Relaxed crystal structures

K6Ti2O7 (P21/c), relaxed in r2SCAN:
{"group": "P2_1/c", "cell": {"a": 6.554, "b": 9.266, "c": 11.287, "beta": 123.37}, "sites": [["K", "4e", 0.09, 0.2047, 0.2187], ["K", "4e", 0.2949, 0.5261, 0.0455], ["K", "4e", 0.4427, 0.1563, 0.0669], ["Ti", "4e", 0.1913, 0.6447, 0.6337], ["O", "2a", 0, 0, 0], ["O", "4e", -0.0013, 0.6985, 0.0726], ["O", "4e", 0.2618, 0.5969, 0.8065], ["O", "4e", 0.4654, 0.6748, 0.6356]]}
